Relaxed structures from a DFT study of interstitial N at the coincidence interface of RuAl(110) with N-terminated TiN(111)

They can include metastable forms and reference structures, such as a clean host or a free molecule. Learned potentials proposed many of the starting structures, and made any amorphous part.

A slab (Al78N85Ru78Ti63), relaxed in r2SCAN with the first 68 atoms held:
304
Lattice="-2.9827 8.4365 0 -17.8964 -4.2182 0 0 0 32.23" pbc="T T F"
Ti -1.321 0.802 12.336
Ti -6.276 -0.769 12.412
Ti -9.238 -0.168 12.442
Ti -15.205 1.019 12.412
Ti -4.257 1.421 12.355
Ti -18.213 1.636 12.414
Ti -8.235 4.855 12.425
Ti -11.225 5.445 12.398
Ti -3.301 6.458 12.401
Ti -11.24 -2.417 12.469
Ti -17.233 -1.185 12.519
Ti -12.188 0.432 12.473
Ti -7.21 2.055 12.483
Ti -10.185 2.658 12.524
Ti -13.209 3.204 12.53
Ti -16.2 3.789 12.487
Ti -5.223 4.242 12.515
Ti -19.212 4.401 12.464
Ti -6.272 7.06 12.455
Ti -14.247 -1.791 12.582
Ti -2.273 3.633 12.556
N -3.921 3.05 13.396
N -17.866 3.3 13.392
N -6.909 3.782 13.394
N -1.998 5.39 13.387
N -2.969 8.17 13.4
N -2.942 0.342 13.499
N -0.981 2.365 13.473
N -14.887 2.618 13.476
N -9.933 4.431 13.505
N -4.916 5.973 13.455
N -12.853 -2.908 13.636
N -15.898 -2.361 13.563
N -10.828 -0.698 13.597
N -16.986 0.495 13.564
N -5.899 0.877 13.577
N -8.864 1.602 13.601
N -11.845 2.06 13.577
N -12.892 4.904 13.593
N -7.933 -1.406 13.687
N -13.88 -0.031 13.684
N -7.905 6.545 13.69
Ru -12.301 -0.96 15.003
Ru -15.267 -0.964 15.062
Ru -9.402 -0.799 15.101
Ru -6.415 -0.804 15.058
Al -1.974 1.276 15.077
Ru -9.4 3.31 15.141
Ru -12.399 3.364 15.148
Al -10.833 5.459 15.139
Al -16.813 -3.007 15.232
Ru -18.279 -0.886 15.155
Al -13.861 1.266 15.199
Al -10.934 1.277 15.225
Ru -6.46 3.392 15.242
Ru -6.472 7.604 15.171
Al -13.825 -3.034 15.338
Al -16.813 1.253 15.299
Al -7.927 1.266 15.298
Al -4.974 1.277 15.258
Ru -18.278 3.332 15.291
Ru -3.528 3.348 15.3
Ru -15.349 3.351 15.258
Al -13.794 5.417 15.286
Al -1.943 5.439 15.27
Al -7.901 5.463 15.307
Al -4.966 5.511 15.307
Ru -3.383 7.598 15.253
N -3.952 3.16 4.349
N -3.929 3.207 5.441
N -15.857 -2.297 6.529
N -7.935 -1.303 6.521
N -2.95 0.36 6.516
N -16.874 0.505 6.539
N -5.94 0.964 6.545
N -8.936 1.513 6.535
N -0.984 2.507 6.543
N -17.851 3.324 6.522
N -9.927 4.33 6.527
N -12.905 4.925 6.55
N -2.001 5.308 6.544
N -4.908 5.885 6.529
N -7.919 6.542 6.52
N -2.94 8.146 6.481
N -12.889 -2.904 6.553
N -10.912 -0.697 6.554
N -13.884 -0.092 6.557
N -11.904 2.115 6.559
N -14.878 2.717 6.554
N -6.922 3.697 6.558
Ti -4.593 7.624 7.221
Ti -14.532 -3.414 7.306
Ti -17.491 -2.818 7.267
Ti -9.591 -1.816 7.3
Ti -12.559 -1.206 7.32
Ti -15.534 -0.597 7.303
Ti -4.614 -0.176 7.258
Ti -18.529 -0.001 7.289
Ti -7.631 0.379 7.282
Ti -10.585 0.999 7.321
Ti -13.553 1.604 7.32
Ti -16.531 2.205 7.292
Ti -19.5 2.825 7.252
Ti -8.632 3.215 7.294
Ti -11.582 3.816 7.309
Ti -14.555 4.415 7.319
Ti -6.6 5.418 7.278
Ti -9.58 6.029 7.276
Ti -2.455 1.885 7.504
Ti -5.813 2.554 7.531
Ti -3.579 4.959 7.5
N -1.308 0.826 8.742
N -3.294 6.456 8.748
N -11.236 -2.388 8.848
N -14.21 -1.793 8.847
N -17.196 -1.183 8.829
N -6.275 -0.775 8.807
N -9.246 -0.167 8.824
N -15.204 1.016 8.842
N -4.283 1.455 8.761
N -18.19 1.62 8.819
N -7.262 2.04 8.795
N -10.233 2.637 8.836
N -2.317 3.636 8.762
N -16.199 3.84 8.834
N -5.255 4.229 8.771
N -19.195 4.44 8.79
N -8.263 4.845 8.811
N -11.243 5.443 8.826
N -6.282 7.045 8.798
N -12.227 0.42 8.851
N -13.215 3.234 8.85
Ti -3.013 0.261 9.924
Ti -16.826 0.49 9.939
Ti -17.843 3.294 9.936
Ti -9.92 4.328 9.947
Ti -7.976 6.528 9.929
Ti -2.952 8.116 9.871
Ti -12.882 -2.907 9.996
Ti -15.862 -2.315 9.977
Ti -7.94 -1.314 9.963
Ti -10.87 -0.714 9.984
Ti -13.836 -0.13 9.985
Ti -5.93 0.866 9.976
Ti -8.894 1.516 9.982
Ti -11.896 2.106 9.994
Ti -0.963 2.535 9.955
Ti -14.87 2.704 9.97
Ti -3.956 3.103 9.952
Ti -6.93 3.745 9.993
Ti -12.899 4.932 9.972
Ti -1.923 5.285 9.963
Ti -5.003 5.915 9.959
N -17.521 -2.863 11.129
N -2.616 1.968 11.125
N -19.532 2.794 11.118
N -3.615 4.775 11.136
N -4.628 7.586 11.114
N -9.574 -1.838 11.204
N -12.557 -1.254 11.246
N -15.54 -0.677 11.228
N -4.623 -0.268 11.175
N -18.52 -0.061 11.188
N -7.592 0.368 11.21
N -10.56 0.979 11.219
N -13.548 1.545 11.208
N -16.537 2.16 11.17
N -5.605 2.582 11.165
N -8.594 3.195 11.191
N -11.568 3.767 11.202
N -14.532 4.357 11.216
N -17.513 4.992 11.19
N -6.607 5.407 11.168
N -9.576 6 11.165
Ru -12.37 1.203 17.228
Ru -0.471 1.228 17.234
Ru -9.419 5.466 17.227
Ru -15.367 -2.991 17.287
Al -16.831 -0.887 17.311
Al -13.863 -0.892 17.31
Al -10.89 -0.876 17.329
Al -7.873 -0.87 17.345
Al -4.925 -0.863 17.34
Ru -18.329 1.23 17.277
Ru -15.32 1.201 17.251
Ru -9.407 1.203 17.278
Ru -6.418 1.232 17.291
Ru -3.415 1.259 17.25
Al -13.822 3.342 17.314
Al -10.876 3.335 17.274
Al -7.937 3.339 17.343
Al -1.893 3.35 17.334
Ru -3.436 5.45 17.285
Ru -15.323 5.47 17.3
Ru -12.341 5.483 17.255
Ru -6.437 5.461 17.318
Al -4.968 7.564 17.326
Al -19.856 3.338 17.374
Al -16.82 3.34 17.385
Al -4.946 3.352 17.416
Al -16.867 -2.988 19.392
Al -13.862 -2.989 19.412
Ru -18.332 -0.876 19.416
Ru -15.354 -0.88 19.404
Ru -12.373 -0.877 19.414
Ru -9.391 -0.877 19.426
Ru -6.406 -0.871 19.425
Al -16.835 1.236 19.396
Al -13.853 1.232 19.395
Al -10.891 1.229 19.399
Al -7.911 1.232 19.417
Al -4.907 1.241 19.405
Al -1.935 1.237 19.39
Ru -18.34 3.347 19.435
Ru -15.335 3.343 19.418
Ru -12.359 3.339 19.388
Ru -9.408 3.339 19.404
Ru -6.431 3.337 19.446
Ru -3.414 3.342 19.438
Al -13.84 5.449 19.413
Al -4.924 5.448 19.418
Al -10.877 5.454 19.404
Al -7.926 5.451 19.407
Al -1.933 5.456 19.41
Ru -6.414 7.566 19.427
Ru -3.443 7.565 19.427
Ru -15.36 -2.986 21.525
Al -16.843 -0.876 21.523
Al -13.866 -0.879 21.521
Al -10.883 -0.878 21.526
Al -7.9 -0.874 21.53
Al -4.919 -0.872 21.535
Ru -18.333 1.234 21.525
Ru -15.351 1.233 21.522
Ru -12.373 1.23 21.525
Ru -9.397 1.231 21.53
Ru -6.41 1.235 21.534
Ru -3.423 1.239 21.53
Ru -0.445 1.235 21.526
Al -19.835 3.341 21.525
Al -16.839 3.342 21.519
Al -13.85 3.34 21.514
Al -10.887 3.342 21.519
Al -7.918 3.343 21.531
Al -4.919 3.344 21.529
Al -1.927 3.347 21.531
Ru -15.351 5.451 21.528
Ru -12.369 5.451 21.531
Ru -9.395 5.454 21.534
Ru -6.417 5.452 21.532
Ru -3.429 5.452 21.532
Al -4.922 7.562 21.534
Al -16.848 -2.984 23.631
Al -13.864 -2.985 23.628
Ru -18.336 -0.876 23.622
Ru -15.355 -0.877 23.619
Ru -12.375 -0.878 23.621
Ru -9.392 -0.876 23.625
Ru -6.41 -0.873 23.628
Al -16.843 1.233 23.629
Al -13.863 1.232 23.63
Al -10.885 1.232 23.635
Al -7.904 1.234 23.635
Al -4.917 1.235 23.636
Al -1.933 1.235 23.636
Ru -18.336 3.342 23.617
Ru -15.352 3.342 23.615
Ru -12.373 3.342 23.619
Ru -9.397 3.342 23.624
Ru -6.413 3.343 23.624
Ru -3.426 3.344 23.623
Al -13.863 5.451 23.634
Al -10.883 5.452 23.64
Al -7.904 5.453 23.64
Al -4.921 5.453 23.634
Al -1.931 5.452 23.629
Ru -6.41 7.564 23.627
Ru -3.425 7.561 23.623
Ru -15.356 -2.985 25.723
Al -16.845 -0.874 25.707
Al -13.866 -0.875 25.706
Al -10.886 -0.876 25.71
Al -7.902 -0.875 25.713
Al -4.917 -0.878 25.713
Ru -18.336 1.236 25.722
Ru -15.355 1.238 25.724
Ru -12.376 1.233 25.728
Ru -9.394 1.232 25.73
Ru -6.408 1.234 25.728
Ru -3.425 1.234 25.729
Ru -0.441 1.234 25.727
Al -19.829 3.342 25.706
Al -16.846 3.344 25.703
Al -13.865 3.345 25.705
Al -10.886 3.342 25.71
Al -7.903 3.342 25.71
Al -4.917 3.343 25.709
Al -1.932 3.344 25.708
Ru -6.408 5.448 25.73
Ru -15.359 5.452 25.724
Ru -12.376 5.454 25.73
Ru -9.394 5.45 25.733
Ru -3.424 5.451 25.724
Al -4.916 7.56 25.711

A slab (Al78N85Ru78Ti63), relaxed in r2SCAN with the first 68 atoms held:
304
Lattice="-2.9827 8.4365 0 -17.8964 -4.2182 0 0 0 32.23" pbc="T T F"
Ti -1.321 0.802 12.336
Ti -6.276 -0.769 12.412
Ti -9.238 -0.168 12.442
Ti -15.205 1.019 12.412
Ti -4.257 1.421 12.355
Ti -18.213 1.636 12.414
Ti -8.235 4.855 12.425
Ti -11.225 5.445 12.398
Ti -3.301 6.458 12.401
Ti -11.24 -2.417 12.469
Ti -17.233 -1.185 12.519
Ti -12.188 0.432 12.473
Ti -7.21 2.055 12.483
Ti -10.185 2.658 12.524
Ti -13.209 3.204 12.53
Ti -16.2 3.789 12.487
Ti -5.223 4.242 12.515
Ti -19.212 4.401 12.464
Ti -6.272 7.06 12.455
Ti -14.247 -1.791 12.582
Ti -2.273 3.633 12.556
N -3.921 3.05 13.396
N -17.866 3.3 13.392
N -6.909 3.782 13.394
N -1.998 5.39 13.387
N -2.969 8.17 13.4
N -2.942 0.342 13.499
N -0.981 2.365 13.473
N -14.887 2.618 13.476
N -9.933 4.431 13.505
N -4.916 5.973 13.455
N -12.853 -2.908 13.636
N -15.898 -2.361 13.563
N -10.828 -0.698 13.597
N -16.986 0.495 13.564
N -5.899 0.877 13.577
N -8.864 1.602 13.601
N -11.845 2.06 13.577
N -12.892 4.904 13.593
N -7.933 -1.406 13.687
N -13.88 -0.031 13.684
N -7.905 6.545 13.69
Ru -12.301 -0.96 15.003
Ru -15.267 -0.964 15.062
Ru -9.402 -0.799 15.101
Ru -6.415 -0.804 15.058
Al -1.974 1.276 15.077
Ru -9.4 3.31 15.141
Ru -12.399 3.364 15.148
Al -10.833 5.459 15.139
Al -16.813 -3.007 15.232
Ru -18.279 -0.886 15.155
Al -13.861 1.266 15.199
Al -10.934 1.277 15.225
Ru -6.46 3.392 15.242
Ru -6.472 7.604 15.171
Al -13.825 -3.034 15.338
Al -16.813 1.253 15.299
Al -7.927 1.266 15.298
Al -4.974 1.277 15.258
Ru -18.278 3.332 15.291
Ru -3.528 3.348 15.3
Ru -15.349 3.351 15.258
Al -13.794 5.417 15.286
Al -1.943 5.439 15.27
Al -7.901 5.463 15.307
Al -4.966 5.511 15.307
Ru -3.383 7.598 15.253
N -2.933 8.159 4.34
N -2.925 8.233 5.431
N -7.933 -1.293 6.536
N -13.873 -0.097 6.545
N -2.934 0.292 6.534
N -16.846 0.508 6.51
N -5.948 0.925 6.508
N -8.927 1.514 6.543
N -0.915 2.476 6.533
N -14.86 2.721 6.544
N -3.928 3.136 6.513
N -6.934 3.719 6.506
N -9.92 4.32 6.536
N -1.936 5.383 6.532
N -4.925 5.983 6.529
N -7.938 6.536 6.502
N -12.897 -2.91 6.56
N -15.906 -2.326 6.567
N -10.907 -0.695 6.556
N -11.894 2.113 6.558
N -17.875 3.311 6.564
N -12.897 4.928 6.556
Ti -14.541 -3.417 7.321
Ti -9.579 -1.808 7.306
Ti -12.548 -1.21 7.319
Ti -15.512 -0.592 7.295
Ti -4.65 -0.197 7.257
Ti -18.499 -0.01 7.251
Ti -7.6 0.405 7.295
Ti -10.569 1 7.326
Ti -13.534 1.603 7.317
Ti -2.611 2.014 7.264
Ti -16.491 2.198 7.29
Ti -5.595 2.622 7.266
Ti -8.592 3.21 7.292
Ti -11.568 3.814 7.312
Ti -14.543 4.421 7.319
Ti -3.607 4.846 7.272
Ti -6.626 5.406 7.255
Ti -9.592 6.022 7.276
Ti -17.485 -2.668 7.505
Ti -19.341 2.681 7.519
Ti -4.807 7.581 7.493
N -11.236 -2.389 8.847
N -14.213 -1.794 8.85
N -17.2 -1.175 8.774
N -6.262 -0.767 8.797
N -9.253 -0.169 8.836
N -1.271 0.814 8.765
N -15.209 1.015 8.824
N -4.285 1.436 8.792
N -18.19 1.626 8.77
N -7.261 2.037 8.82
N -10.24 2.634 8.845
N -2.282 3.638 8.799
N -16.196 3.839 8.844
N -5.272 4.246 8.79
N -19.207 4.439 8.788
N -8.249 4.843 8.797
N -11.234 5.444 8.828
N -3.277 6.47 8.767
N -6.27 7.056 8.75
N -12.232 0.419 8.85
N -13.215 3.231 8.85
Ti -2.974 0.309 9.929
Ti -16.867 0.475 9.931
Ti -5.962 0.901 9.934
Ti -1.015 2.492 9.95
Ti -3.966 3.096 9.922
Ti -6.925 3.717 9.946
Ti -9.905 4.329 9.942
Ti -7.936 6.54 9.926
Ti -2.938 8.115 9.895
Ti -12.864 -2.904 9.997
Ti -15.837 -2.332 10.008
Ti -7.933 -1.313 9.963
Ti -10.867 -0.714 9.988
Ti -13.842 -0.128 9.978
Ti -8.911 1.511 9.997
Ti -11.891 2.106 9.993
Ti -14.871 2.7 9.964
Ti -17.829 3.328 9.977
Ti -12.891 4.93 9.974
Ti -1.975 5.293 9.967
Ti -4.945 5.896 9.967
N -17.523 -2.854 11.134
N -2.628 1.981 11.137
N -19.528 2.782 11.125
N -3.618 4.765 11.144
N -6.596 5.403 11.148
N -4.628 7.584 11.117
N -9.572 -1.839 11.204
N -12.559 -1.252 11.247
N -15.542 -0.669 11.231
N -4.621 -0.255 11.164
N -18.527 -0.065 11.176
N -7.584 0.37 11.207
N -10.566 0.979 11.224
N -13.553 1.543 11.204
N -16.531 2.154 11.171
N -5.605 2.582 11.156
N -8.588 3.197 11.185
N -11.564 3.768 11.201
N -14.528 4.356 11.215
N -17.501 4.995 11.208
N -9.566 6.004 11.16
Ru -12.37 1.203 17.228
Ru -0.47 1.229 17.233
Ru -3.415 1.26 17.249
Ru -9.419 5.468 17.227
Ru -15.367 -2.99 17.287
Al -16.83 -0.886 17.312
Al -13.864 -0.891 17.31
Al -10.889 -0.875 17.33
Al -7.873 -0.868 17.346
Al -4.925 -0.862 17.341
Ru -18.328 1.232 17.278
Ru -15.32 1.202 17.251
Ru -9.406 1.205 17.279
Ru -6.418 1.233 17.291
Al -13.822 3.343 17.314
Al -10.876 3.336 17.274
Al -7.936 3.341 17.343
Al -1.892 3.351 17.334
Ru -3.436 5.449 17.285
Ru -15.323 5.471 17.3
Ru -12.341 5.484 17.254
Ru -6.436 5.462 17.318
Al -4.967 7.564 17.326
Al -19.857 3.338 17.374
Al -16.819 3.341 17.385
Al -4.946 3.353 17.415
Al -16.866 -2.987 19.391
Al -13.861 -2.988 19.412
Ru -18.332 -0.875 19.416
Ru -15.354 -0.878 19.405
Ru -12.373 -0.876 19.414
Ru -9.391 -0.876 19.427
Ru -6.406 -0.87 19.426
Al -16.834 1.237 19.396
Al -13.852 1.233 19.395
Al -10.89 1.231 19.4
Al -7.911 1.233 19.417
Al -4.907 1.242 19.405
Al -1.935 1.238 19.389
Ru -18.34 3.348 19.435
Ru -15.334 3.344 19.418
Ru -12.358 3.341 19.387
Ru -9.407 3.341 19.404
Ru -6.43 3.339 19.446
Ru -3.414 3.343 19.438
Al -4.923 5.45 19.418
Al -13.84 5.451 19.413
Al -10.876 5.455 19.404
Al -7.926 5.453 19.407
Al -1.933 5.457 19.411
Ru -6.414 7.567 19.427
Ru -3.443 7.566 19.426
Ru -15.359 -2.984 21.525
Al -16.843 -0.874 21.523
Al -13.865 -0.877 21.522
Al -10.882 -0.876 21.527
Al -7.9 -0.872 21.531
Al -4.918 -0.87 21.535
Ru -18.332 1.236 21.526
Ru -15.35 1.234 21.523
Ru -12.372 1.232 21.526
Ru -9.397 1.233 21.531
Ru -6.41 1.237 21.534
Ru -3.422 1.24 21.53
Ru -0.445 1.237 21.526
Al -19.835 3.343 21.525
Al -16.839 3.344 21.519
Al -13.85 3.342 21.514
Al -10.886 3.344 21.518
Al -7.918 3.344 21.531
Al -4.918 3.346 21.529
Al -1.927 3.348 21.53
Ru -15.35 5.452 21.528
Ru -12.369 5.453 21.531
Ru -9.394 5.456 21.534
Ru -6.417 5.453 21.532
Ru -3.428 5.454 21.532
Al -4.922 7.564 21.534
Al -16.848 -2.982 23.63
Al -13.864 -2.983 23.627
Ru -18.336 -0.873 23.622
Ru -15.355 -0.875 23.619
Ru -12.374 -0.876 23.621
Ru -9.392 -0.873 23.626
Ru -6.409 -0.87 23.628
Al -16.843 1.235 23.629
Al -13.862 1.234 23.631
Al -10.885 1.235 23.635
Al -7.904 1.236 23.635
Al -4.917 1.237 23.636
Al -1.932 1.237 23.636
Ru -18.336 3.344 23.617
Ru -15.351 3.344 23.615
Ru -12.373 3.344 23.619
Ru -9.396 3.344 23.625
Ru -6.412 3.345 23.624
Ru -3.426 3.347 23.624
Al -13.863 5.453 23.634
Al -10.882 5.454 23.639
Al -7.903 5.455 23.64
Al -4.92 5.455 23.634
Al -1.931 5.454 23.629
Ru -6.409 7.566 23.627
Ru -3.424 7.563 23.623
Ru -15.356 -2.983 25.722
Al -16.845 -0.871 25.707
Al -13.866 -0.872 25.707
Al -10.885 -0.874 25.71
Al -7.901 -0.872 25.713
Al -4.917 -0.876 25.713
Ru -18.335 1.238 25.722
Ru -15.354 1.24 25.724
Ru -12.375 1.236 25.728
Ru -9.393 1.235 25.73
Ru -6.407 1.236 25.728
Ru -3.425 1.236 25.729
Ru -0.44 1.236 25.727
Al -19.828 3.344 25.706
Al -16.845 3.346 25.703
Al -13.864 3.347 25.705
Al -10.886 3.345 25.71
Al -7.902 3.344 25.711
Al -4.916 3.345 25.709
Al -1.931 3.346 25.708
Ru -15.359 5.454 25.724
Ru -12.375 5.456 25.73
Ru -9.394 5.453 25.733
Ru -6.408 5.45 25.73
Ru -3.423 5.454 25.724
Al -4.915 7.562 25.711
